Relaxed structures from a DFT study of these cases:
- the reaction Al* + F* + H(Me2amd)(g) → Al(Me2amd)* + HF(g) (Me2amd = N,N'-dimethylacetamidinate) at a top Al atom (originally bonded to 3 O and 3 F) on fluorinated α-Al2O3(0001), with 15.3 F per nm²
- the reaction Al(Me2amd)* + 2 F* → Al vacancy + AlF2(Me2amd)(g) (Me2amd = N,N'-dimethylacetamidinate) at a top Al atom (originally bonded to 3 O and 3 F) on fluorinated α-Al2O3(0001), with 15.3 F per nm²
- the reaction Al* + 3 F* → Al vacancy + AlF3(g) at a top Al atom (originally bonded to 3 O and 3 F) on fluorinated α-Al2O3(0001), with 15.3 F per nm²
- the reaction Al* + 3 F* + H(Me2amd)(g) → Al vacancy + AlF2(Me2amd)(g) + HF(g) (Me2amd = N,N'-dimethylacetamidinate) at a top Al atom (originally bonded to 3 O and 3 F) on fluorinated α-Al2O3(0001), with 15.3 F per nm²
- a top Al atom (originally bonded to 3 O and 3 F) carrying 1 Me2amd (the surface has 1 F fewer; Me2amd = N,N'-dimethylacetamidinate) on fluorinated α-Al2O3(0001), with 15.3 F per nm²

They can include metastable forms and reference structures, such as a clean host or a free molecule. Learned potentials proposed many of the starting structures, and made any amorphous part.

A slab (Al42C4F41H9N2O42), relaxed in r2SCAN+rVV10 with the first 28 atoms held:
140
Lattice="12.5758 0 0 -6.2879 10.891 0 0 0 25" pbc="T T F"
F 10.91 0.639 6
F 1.387 1.123 6.001
F 3.873 1.349 6.001
F 6.419 2.195 6.001
F 9.472 2.679 6
F -0.618 2.905 6
F 1.928 3.751 6
F 4.981 4.235 6
F 7.466 4.461 6
F -2.563 5.307 6
F 0.489 5.791 6
F 2.975 6.017 6
F 5.521 6.863 6
F -4.002 7.347 6
F -1.516 7.573 6
F 1.03 8.419 6.001
F 4.082 8.903 6
F 6.568 9.129 6
F -3.462 9.975 6
F -0.409 10.459 6
F 2.077 10.684 6
Al 5.391 1.038 6.824
Al 0.899 2.593 6.824
Al 8.984 4.149 6.824
Al 4.492 5.705 6.824
Al 0.001 7.261 6.824
Al -4.491 8.817 6.824
Al 3.594 10.373 6.824
Al 6.284 3.63 7.148
Al 1.801 5.182 7.147
Al -2.692 6.743 7.145
Al 0.896 9.855 7.146
Al 2.674 0.513 7.165
Al 10.8 2.056 7.16
Al 5.397 8.324 7.163
O 9.572 0.937 8.044
O 2.309 2.133 8.04
O 6.988 7.821 8.034
O 4.28 0.078 8.073
O 6.767 0.555 8.066
O -0.201 1.633 8.08
O 5.12 2.484 8.072
O 7.862 3.198 8.067
O 10.368 3.667 8.073
O 0.632 4.047 8.061
O 3.389 4.751 8.07
O 5.88 5.224 8.077
O 8.715 5.587 8.075
O -1.112 6.292 8.076
O 1.387 6.777 8.07
O 4.222 7.15 8.08
O -3.091 8.319 8.068
O -0.279 8.697 8.071
O 2.464 9.413 8.059
O 4.969 9.9 8.084
O -4.761 10.246 8.082
Al 8.063 1.559 8.862
Al 3.597 3.114 8.876
Al -0.883 4.653 8.865
Al 7.191 6.226 8.86
Al 2.69 7.789 8.865
Al -1.801 9.337 8.874
Al -6.273 10.89 9.13
Al 5.376 1.035 9.431
Al 0.926 2.564 9.4
Al 8.974 4.161 9.408
Al 4.498 5.707 9.429
Al 0.001 7.251 9.428
Al -4.49 8.814 9.398
Al 3.592 10.403 9.391
O 8.346 0.117 10.237
O 11.129 0.5 10.206
O 1.162 1.008 10.212
O 9.165 2.534 10.226
O -0.606 3.209 10.219
O 2.216 3.602 10.238
O 2.98 6.338 10.248
O 3.767 8.765 10.224
O 6.586 9.354 10.17
O -3.176 9.795 10.245
O -0.68 10.291 10.247
O 3.869 1.666 10.254
O 6.688 2.037 10.256
O 4.713 4.08 10.257
O 7.459 4.784 10.251
O -2.289 5.111 10.283
O 0.215 5.618 10.259
O 5.808 6.727 10.278
O 8.316 7.172 10.257
O -1.51 7.872 10.268
O 1.302 8.251 10.254
Al 10.749 2.024 10.963
Al 5.364 8.409 11
Al 2.593 0.497 11.126
Al 6.284 3.631 11.167
Al 1.816 5.177 11.154
Al -2.674 6.723 11.166
Al 0.903 9.849 11.156
Al 7.194 6.234 11.447
Al 8.094 1.546 11.467
Al 3.583 3.075 11.471
Al -0.874 4.612 11.468
Al 2.708 7.772 11.467
Al -1.799 9.349 11.465
F 7.09 0.395 12.335
F 9.661 1.232 12.265
F 2.541 1.925 12.33
F 5.106 2.814 12.332
F 7.611 3.016 12.32
F -1.714 3.289 12.328
F 0.643 4.341 12.32
F 3.112 4.55 12.324
F 6.185 5.103 12.336
F 8.683 5.93 12.344
F 1.703 6.612 12.33
F 4.267 7.492 12.259
F -2.799 8.167 12.342
F -0.287 9.038 12.325
F 2.217 9.232 12.321
F -2.3 10.807 12.303
F -1.406 6.046 12.355
F 6.814 7.792 12.407
F 5.332 9.644 12.417
F -4.69 10.402 12.373
Al 6.805 9.488 13.341
H 11.337 1.244 14.582
H -3.887 7.039 14.606
N 6.435 10.617 14.823
N -4.906 8.817 14.87
H 0.373 1.817 15.019
C -0.363 1.024 15.192
C -3.971 7.827 15.352
H -2.97 8.243 15.501
C -5.298 9.898 15.556
H 11.907 1.06 16.241
H 8.269 7.371 16.288
H 1.93 0.358 16.886
C -4.842 10.271 16.921
H -4.145 9.543 17.327
H -5.7 10.361 17.588

A slab (Al42C4F41H9N2O42), relaxed in r2SCAN+rVV10 with the first 28 atoms held:
140
Lattice="12.5758 0 0 -6.2879 10.891 0 0 0 25" pbc="T T F"
F 10.91 0.639 6
F 1.387 1.123 6.001
F 3.873 1.349 6.001
F 6.419 2.195 6.001
F 9.472 2.679 6
F -0.618 2.905 6
F 1.928 3.751 6
F 4.981 4.235 6
F 7.466 4.461 6
F -2.563 5.307 6
F 0.489 5.791 6
F 2.975 6.017 6
F 5.521 6.863 6
F -4.002 7.347 6
F -1.516 7.573 6
F 1.03 8.419 6.001
F 4.082 8.903 6
F 6.568 9.129 6
F -3.462 9.975 6
F -0.409 10.459 6
F 2.077 10.684 6
Al 5.391 1.038 6.824
Al 0.899 2.593 6.824
Al 8.984 4.149 6.824
Al 4.492 5.705 6.824
Al 0.001 7.261 6.824
Al -4.491 8.817 6.824
Al 3.594 10.373 6.824
Al 6.291 3.634 7.148
Al 1.8 5.188 7.146
Al -2.699 6.741 7.147
Al 0.899 9.852 7.145
Al 2.67 0.511 7.16
Al 10.799 2.056 7.163
Al 5.396 8.32 7.165
O 9.569 0.93 8.034
O 2.314 2.134 8.044
O 6.982 7.826 8.04
O 4.281 0.08 8.073
O 6.77 0.551 8.075
O -0.198 1.639 8.085
O 5.128 2.484 8.067
O 7.873 3.188 8.077
O 10.37 3.661 8.08
O 0.633 4.052 8.06
O 3.386 4.755 8.066
O 5.88 5.216 8.072
O 8.709 5.581 8.07
O -1.111 6.303 8.07
O 1.385 6.785 8.071
O 4.216 7.146 8.073
O -3.098 8.321 8.061
O -0.282 8.709 8.076
O 2.463 9.41 8.068
O 4.967 9.893 8.082
O -4.772 10.249 8.08
Al 8.085 1.551 8.86
Al 3.608 3.13 8.862
Al -0.887 4.668 8.865
Al 7.187 6.219 8.876
Al 2.699 7.784 8.874
Al -1.815 9.33 8.865
Al 6.28 10.88 9.131
Al 5.406 1.04 9.408
Al 0.926 2.579 9.392
Al 8.982 4.143 9.428
Al 4.497 5.719 9.431
Al -0.007 7.266 9.428
Al -4.53 8.808 9.399
Al 3.592 10.374 9.398
O 11.097 0.512 10.171
O 1.158 1.004 10.207
O 3.901 1.688 10.226
O -0.58 3.247 10.225
O 2.217 3.606 10.237
O -2.288 5.142 10.248
O 2.965 6.335 10.247
O 8.3 7.172 10.238
O 3.783 8.744 10.243
O 6.581 9.381 10.211
O -3.205 9.812 10.219
O 8.343 0.104 10.258
O 6.702 2.04 10.251
O 9.21 2.499 10.278
O 4.709 4.082 10.256
O 7.466 4.771 10.256
O 0.207 5.639 10.254
O 5.797 6.708 10.253
O -1.529 7.897 10.259
O 1.285 8.264 10.268
O -0.716 10.319 10.283
Al 2.667 0.571 10.963
Al 10.888 2.043 11.003
Al 5.421 8.396 11.123
Al 6.291 3.635 11.165
Al 1.791 5.186 11.155
Al -2.712 6.731 11.154
Al 0.873 9.847 11.167
Al 8.091 1.545 11.447
Al 3.581 3.109 11.467
Al -0.91 4.661 11.466
Al 7.161 6.251 11.47
Al 2.709 7.775 11.465
Al -1.855 9.342 11.467
F 7.084 0.407 12.345
F 2.526 1.909 12.265
F 5.095 2.792 12.32
F 7.615 2.988 12.332
F -1.933 3.453 12.259
F 0.599 4.357 12.321
F 3.086 4.554 12.336
F 6.171 5.064 12.331
F 8.673 5.921 12.323
F -1.413 6.111 12.33
F 1.683 6.621 12.325
F 4.221 7.48 12.306
F 6.684 7.729 12.328
F -2.849 8.165 12.32
F 2.186 9.232 12.342
F -2.579 10.732 12.327
F 9.632 1.096 12.405
F -0.6 1.455 12.426
F -0.347 9.086 12.355
F 5.059 9.752 12.361
Al 11.108 0.249 13.338
H 1.718 0.394 14.538
H 1.768 10.718 14.642
H -4.883 9.573 14.843
N 6.003 10.838 14.801
N 3.823 10.737 14.873
C -5.185 10.591 15.112
C 2.509 10.43 15.384
C 4.961 10.479 15.537
H 2.382 9.359 15.578
H -4.966 10.753 16.17
H 8.583 0.084 16.309
H 4.598 8.822 16.789
C 4.995 9.836 16.875
H 6.003 9.786 17.278
H 4.348 10.376 17.568

A slab (Al42C4F41H9N2O42), relaxed in r2SCAN+rVV10 with the first 28 atoms held:
140
Lattice="12.5758 0 0 -6.2879 10.891 0 0 0 25" pbc="T T F"
F 10.91 0.639 6
F 1.387 1.123 6.001
F 3.873 1.349 6.001
F 6.419 2.195 6.001
F 9.472 2.679 6
F -0.618 2.905 6
F 1.928 3.751 6
F 4.981 4.235 6
F 7.466 4.461 6
F -2.563 5.307 6
F 0.489 5.791 6
F 2.975 6.017 6
F 5.521 6.863 6
F -4.002 7.347 6
F -1.516 7.573 6
F 1.03 8.419 6.001
F 4.082 8.903 6
F 6.568 9.129 6
F -3.462 9.975 6
F -0.409 10.459 6
F 2.077 10.684 6
Al 5.391 1.038 6.824
Al 0.899 2.593 6.824
Al 8.984 4.149 6.824
Al 4.492 5.705 6.824
Al 0.001 7.261 6.824
Al -4.491 8.817 6.824
Al 3.594 10.373 6.824
Al 6.287 3.631 7.148
Al 1.797 5.185 7.148
Al 0.901 9.855 7.147
Al 2.689 0.515 7.163
Al 10.785 2.07 7.155
Al -2.693 6.744 7.152
Al 5.392 8.303 7.156
O 4.272 0.072 8.075
O 6.774 0.556 8.06
O 9.604 0.924 8.061
O -0.205 1.625 8.083
O 2.283 2.104 8.071
O 5.109 2.477 8.064
O 7.868 3.191 8.06
O 10.368 3.67 8.057
O 0.626 4.035 8.053
O 3.384 4.742 8.058
O 5.882 5.225 8.057
O 8.703 5.599 8.064
O -1.108 6.299 8.057
O 1.389 6.78 8.06
O 4.214 7.147 8.059
O 6.974 7.866 8.074
O -3.104 8.343 8.076
O -0.272 8.704 8.056
O 2.484 9.412 8.059
O 4.991 9.889 8.082
O -4.769 10.259 8.098
Al 8.079 1.555 8.867
Al 3.587 3.107 8.869
Al -0.89 4.663 8.863
Al 7.18 6.234 8.871
Al 2.697 7.78 8.87
Al -1.784 9.329 8.874
Al -0.001 0.001 8.954
Al 5.37 1.04 9.432
Al 0.906 2.574 9.439
Al 8.983 4.157 9.409
Al 4.489 5.709 9.412
Al 0.006 7.256 9.412
Al 3.598 10.37 9.421
Al -4.488 8.837 9.457
O 8.361 0.114 10.23
O 11.181 0.472 10.248
O 6.692 2.034 10.236
O 9.179 2.52 10.214
O -0.631 3.239 10.203
O 2.212 3.61 10.218
O 4.722 4.08 10.224
O 7.469 4.78 10.234
O -2.287 5.156 10.221
O 0.214 5.628 10.228
O 2.964 6.336 10.224
O 5.798 6.704 10.22
O -1.512 7.896 10.214
O 1.306 8.264 10.227
O 3.799 8.73 10.227
O -0.677 10.293 10.227
O 1.114 0.956 10.312
O 3.865 1.671 10.261
O 8.302 7.197 10.266
O 6.59 9.451 10.335
O -3.205 9.819 10.337
Al 10.748 2.09 11.104
Al 6.301 3.622 11.149
Al 1.793 5.189 11.141
Al -2.669 6.728 11.146
Al 0.914 9.857 11.145
Al 5.361 8.292 11.161
Al 2.669 0.535 11.306
Al 3.626 3.158 11.435
Al 8.081 1.552 11.464
Al -0.893 4.648 11.453
Al 7.184 6.201 11.457
Al 2.676 7.774 11.461
Al -1.757 9.344 11.459
Al 12.554 0.029 11.631
F -0.528 1.615 12.209
F 7.056 0.4 12.302
F 9.593 1.249 12.289
F 2.582 2.086 12.302
F 5.116 2.809 12.304
F 7.607 3.02 12.301
F -1.984 3.542 12.262
F 0.625 4.329 12.288
F 3.127 4.621 12.281
F 6.165 5.044 12.3
F 8.701 5.933 12.315
F -1.36 6.099 12.3
F 1.638 6.623 12.292
F 4.168 7.437 12.299
F 6.579 7.583 12.337
F -2.644 8.113 12.337
F -0.243 9.02 12.293
F 2.22 9.251 12.295
F 5.163 9.713 12.311
F -2.186 10.82 12.333
H -4.435 8.75 12.79
N -4.837 10.816 12.85
C -4.588 9.516 13.517
C 1.292 0.767 14.064
H 7.134 9.248 14.14
H -3.694 9.575 14.142
H 3.447 0.869 14.291
N 0.12 0.858 14.515
C 2.543 1.223 14.774
H 2.582 2.313 14.811
H -0.929 2.323 15.518
C -0.166 1.571 15.733
H 2.532 0.862 15.804
H 0.688 2.068 16.203
H 11.967 0.877 16.452

A slab (Al42C4F41H9N2O42), relaxed in r2SCAN+rVV10 with the first 28 atoms held:
140
Lattice="12.5758 0 0 -6.2879 10.891 0 0 0 25" pbc="T T F"
F 10.91 0.639 6
F 1.387 1.123 6.001
F 3.873 1.349 6.001
F 6.419 2.195 6.001
F 9.472 2.679 6
F -0.618 2.905 6
F 1.928 3.751 6
F 4.981 4.235 6
F 7.466 4.461 6
F -2.563 5.307 6
F 0.489 5.791 6
F 2.975 6.017 6
F 5.521 6.863 6
F -4.002 7.347 6
F -1.516 7.573 6
F 1.03 8.419 6.001
F 4.082 8.903 6
F 6.568 9.129 6
F -3.462 9.975 6
F -0.409 10.459 6
F 2.077 10.684 6
Al 5.391 1.038 6.824
Al 0.899 2.593 6.824
Al 8.984 4.149 6.824
Al 4.492 5.705 6.824
Al 0.001 7.261 6.824
Al -4.491 8.817 6.824
Al 3.594 10.373 6.824
Al 6.287 3.631 7.148
Al 1.797 5.185 7.148
Al 0.899 9.855 7.148
Al 2.691 0.516 7.163
Al 10.784 2.071 7.154
Al -2.693 6.745 7.153
Al 5.392 8.302 7.155
O 4.272 0.071 8.074
O 6.774 0.555 8.06
O 9.605 0.923 8.063
O -0.207 1.626 8.08
O 2.282 2.104 8.07
O 5.11 2.478 8.062
O 7.87 3.19 8.061
O 10.369 3.669 8.06
O 0.623 4.035 8.054
O 3.386 4.743 8.056
O 5.883 5.226 8.056
O 8.705 5.598 8.065
O -1.11 6.299 8.059
O 1.387 6.78 8.06
O 4.214 7.148 8.058
O 6.975 7.866 8.074
O -3.105 8.344 8.078
O -0.274 8.704 8.057
O 2.484 9.412 8.059
O 4.99 9.889 8.081
O -4.769 10.259 8.095
Al 0 0.003 8.936
Al 8.078 1.554 8.868
Al 3.588 3.106 8.871
Al -0.89 4.664 8.866
Al 7.181 6.233 8.871
Al 2.696 7.78 8.869
Al -1.785 9.332 8.88
Al 5.368 1.042 9.433
Al 0.911 2.575 9.44
Al 8.984 4.154 9.411
Al 4.488 5.707 9.409
Al 0.002 7.258 9.414
Al 3.596 10.37 9.421
Al -4.484 8.837 9.457
O 8.361 0.113 10.232
O 11.183 0.473 10.248
O 6.696 2.035 10.234
O 9.185 2.517 10.221
O -0.626 3.229 10.218
O 2.214 3.62 10.204
O 4.725 4.083 10.221
O 7.47 4.779 10.234
O -2.285 5.151 10.226
O 0.212 5.627 10.228
O 2.964 6.34 10.221
O 5.797 6.702 10.218
O -1.515 7.898 10.218
O 1.303 8.265 10.228
O 3.797 8.732 10.226
O -0.681 10.296 10.23
O 1.108 0.952 10.308
O 3.868 1.675 10.256
O 8.3 7.195 10.266
O 6.587 9.445 10.33
O -3.211 9.823 10.341
Al 10.754 2.084 11.116
Al 6.3 3.622 11.15
Al 1.795 5.188 11.138
Al -2.669 6.73 11.149
Al 0.907 9.858 11.147
Al 5.356 8.282 11.155
Al 2.668 0.547 11.335
Al 3.629 3.161 11.435
Al 8.079 1.552 11.464
Al -0.89 4.649 11.456
Al 7.185 6.199 11.457
Al 2.67 7.774 11.459
Al -1.769 9.354 11.47
Al 12.565 0.011 11.584
F 2.543 2.109 12.248
F 7.055 0.4 12.303
F 9.589 1.244 12.297
F -0.544 1.564 12.262
F 5.119 2.81 12.3
F 7.61 3.021 12.301
F -1.967 3.531 12.276
F 0.627 4.331 12.289
F 3.131 4.63 12.273
F 6.165 5.044 12.3
F 8.701 5.93 12.315
F -1.362 6.099 12.304
F 1.634 6.624 12.289
F 4.163 7.439 12.299
F 6.572 7.581 12.336
F -2.659 8.115 12.337
F -0.25 9.022 12.294
F 2.217 9.251 12.297
F 5.159 9.713 12.302
F -2.204 10.824 12.343
H -4.486 8.754 12.797
N -4.883 10.821 12.863
C -4.589 9.528 13.525
C 1.26 0.769 14.087
H -3.665 9.614 14.097
H 7.175 9.246 14.201
H 11.789 0.057 14.287
N 2.308 1.255 14.583
H -0.552 1.741 14.738
C -0.096 0.75 14.759
H 2.779 2.95 15.661
H 0.016 0.46 15.804
C 2.278 1.993 15.82
H 1.284 2.189 16.234
H 2.87 1.454 16.565

A molecule (AlC4F2H9N2), relaxed in r2SCAN+rVV10:
18
AlC4F2H9N2
Al 1.458 -0.053 1.483
F 3.075 -0.065 1.145
F 1.087 -0.088 3.094
N 0.384 1.079 0.403
C 0.015 2.422 0.035
C -0.154 -0.003 -0.162
C -1.198 0.059 -1.222
N 0.363 -1.118 0.352
C -0.027 -2.447 -0.05
H 0.545 3.122 0.676
H 0.279 2.655 -1.002
H -1.058 2.604 0.16
H -2.103 0.52 -0.821
H -1.446 -0.926 -1.606
H -0.856 0.69 -2.044
H 0.2 -2.646 -1.102
H 0.528 -3.168 0.547
H -1.093 -2.634 0.114
